Relaxed point defects in Bi7O9Cs3Te3 (P-3)

Each is one defect in a periodic cell, named by the atoms that it adds and removes. Nearby atoms may have rearranged, and its site needn't be the most stable one. Unless it was free, the lattice is the bulk crystal's, which may come from another functional.

One Bi vacancy (Bi27Cs12O36Te12, net moment 1 μB), relaxed in r2SCAN:
87
Lattice="0 0 11.7842 15.9537 0 11.7842 -7.9768 13.8163 11.7842" pbc="T T T"
Cs -0.651 3.521 4.426
O 5.009 0.911 5.91
Cs 2.716 2.299 7.37
O -0.811 4.625 7.368
Bi -2.842 5.315 7.406
O 1.731 4.763 8.837
O 4.975 0.907 8.865
Bi 9.908 0.195 10.281
Bi 5.53 2.276 10.337
O 3.588 3.003 10.333
Cs -0.631 3.504 10.315
Bi 3.183 5.12 10.341
Te -1.807 7.303 10.467
O 5.061 0.881 11.816
O 1.679 4.721 11.766
O -4.739 9.941 11.784
Te 8.55 3.872 13.176
Te 5.443 5.197 13.198
Bi 0.815 5.902 13.233
Bi -3.26 10.108 13.22
Cs 12.548 1.271 13.286
Cs 2.777 2.315 13.283
O -0.833 4.631 13.295
Bi -2.866 5.35 13.315
O -3.487 12.211 13.291
O 1.701 4.752 14.733
O -4.721 9.899 14.692
O 5.083 0.929 14.756
O 12.625 3.906 14.765
Bi -0.009 9.204 15.157
Bi 3.196 5.13 16.147
Bi 9.899 0.179 16.224
O 11.424 1.667 16.172
O 3.634 3.03 16.205
Bi 11.163 3.752 16.247
Bi 7.133 7.794 16.234
Cs -4.604 12.634 16.2
Bi 5.584 2.309 16.262
Te -1.804 7.302 16.326
Te -0.794 11.699 16.343
Te 2.523 8.643 16.367
O 12.659 3.896 17.699
O 1.753 4.747 17.659
O 6.222 8.978 17.696
O -4.768 9.97 17.653
Te 8.74 2.089 19.117
Te 5.426 5.161 19.099
Bi 0.848 5.901 19.123
Te 9.769 6.535 19.084
Bi -3.303 10.165 19.119
Bi 2.441 11.561 19.134
O -3.584 12.23 19.15
Cs 12.581 1.262 19.16
Bi 4.783 8.651 19.199
O 4.366 10.78 19.169
Bi -1.957 13.641 19.189
Bi 7.986 4.616 20.267
O 12.685 3.869 20.649
O -4.751 9.969 20.611
O 2.979 12.944 20.621
O 6.238 9 20.666
Bi -0.028 9.189 21.032
Bi 11.224 3.749 22.145
Bi 10.804 8.498 22.058
O 8.762 9.149 22.141
Cs 5.238 11.483 22.128
Cs -4.627 12.62 22.1
O 11.456 1.663 22.169
Bi 7.125 7.847 22.169
Te 2.524 8.647 22.215
Te -0.797 11.705 22.188
O 12.69 3.909 23.603
O 6.206 9.024 23.607
O 2.967 12.948 23.57
Te 9.741 6.344 24.967
Bi 2.428 11.543 25.01
Bi 4.772 8.598 25.097
Cs 8.551 10.254 25.069
O 4.345 10.75 25.076
Bi -1.923 13.605 25.093
O 6.233 8.973 26.55
O 2.919 12.95 26.492
Bi 10.811 8.49 27.988
O 8.765 9.109 27.968
Cs 5.234 11.453 27.97
O 2.996 12.944 29.452
Cs 8.541 10.271 30.941
